Relaxed surfaces of GeSi2S6 (C2/c)

Miller indices refer to the conventional cell with roughly a = 12.5 Å, b = 12.9 Å, c = 5.9 Å, beta = 116.8°. A slab's termination, or an adsorbate's site, needn't be the most stable one. Unless it was free, the lattice is the bulk crystal's, which may come from another functional.

A (11-1) slab (4 Ge, 24 S and 8 Si atoms), relaxed in r2SCAN with the first 10 atoms held:
36
Lattice="8.9032 0 0 -2.0458 8.7443 0 0 0 23.627" pbc="T T F"
S 5.416 1.051 10.304
Si 1.422 2.815 10.683
S 0.695 4.832 10.741
S -0.232 1.582 11.186
S 4 6.319 11.384
S 2.857 2.426 12.243
S 7.089 7.162 12.441
S 6.162 3.912 12.886
Si 5.436 5.929 12.944
S 1.441 7.693 13.323
S 4.099 0.132 7.069
S 0.001 5.746 7.284
S 8.174 2.684 7.892
S 3.444 5.711 8.115
Ge 1.626 6.972 8.188
S 6.081 7.984 8.582
S 2.546 2.61 8.883
Si 3.718 0.855 9.029
Si -0.622 4.577 8.966
Ge 7.44 1.208 9.384
S 6.183 4.635 9.414
Si 4.974 6.392 9.465
S 0.738 7.947 9.977
S 6.119 0.798 13.65
Si 1.883 2.353 14.162
S 0.674 4.11 14.213
Ge -0.583 7.537 14.243
Si 3.139 7.889 14.598
Si 7.48 4.168 14.661
S 4.312 6.134 14.744
S 0.777 0.761 15.045
Ge 5.232 1.772 15.439
S 3.414 3.033 15.511
S -1.317 6.061 15.735
S 6.856 2.998 16.343
S 2.758 8.612 16.558

A (20-1) slab (6 Ge, 36 S and 12 Si atoms), relaxed in r2SCAN:
54
Lattice="8.9804 0 0 -0.066 8.9802 0 0 0 33.1648" pbc="T T F"
S 6.302 5.183 7.624
S 3.405 7.237 8.356
Si 5.316 6.407 8.76
S 0.207 7.284 9.553
S 2.427 4.133 10.042
Ge 2.178 6.359 10.003
S 5.961 7.349 10.528
S 7.878 4.348 10.842
Si 7.865 6.48 11.03
S 8.496 1.214 12.068
Si 2.826 4.54 12.097
S 2.79 6.679 12.109
S 4.747 3.643 12.445
Ge 8.471 3.371 12.748
S 8.172 6.97 13.088
S 5.471 0.227 13.387
S 1.547 3.711 13.564
Si 7.533 8.973 13.566
Si 5.295 3.902 14.482
S 2.266 0.394 14.602
S 7.409 3.696 14.665
S 4.615 5.891 14.965
Ge 4.394 0.566 15.309
S 8.04 0.247 15.634
S 1.116 6.424 15.947
S 4.53 2.683 16.039
Si 0.975 8.553 16.132
Si 4.846 6.357 17.033
S 1.357 3.247 17.126
S 4.705 8.486 17.217
S 6.827 5.684 17.53
Ge 1.493 5.364 17.856
S 1.272 0.04 18.2
S 7.458 2.234 18.5
S 3.621 5.536 18.563
Si 0.592 2.029 18.683
S 4.34 2.219 19.6
Si 7.269 5.937 19.599
S 0.416 5.704 19.778
S 6.629 7.94 20.076
Ge 6.396 2.56 20.417
S 1.14 2.288 20.72
Si 3.061 1.39 21.068
S 6.372 4.716 21.097
S 3.031 8.232 21.056
Si 6.936 8.43 22.134
S 6.989 1.582 22.323
S 8.841 7.561 22.637
S 3.46 1.797 23.123
Ge 3.643 8.551 23.161
S 5.613 7.627 23.612
Si 0.505 8.503 24.405
S 2.416 7.674 24.809
S 8.565 0.748 25.541
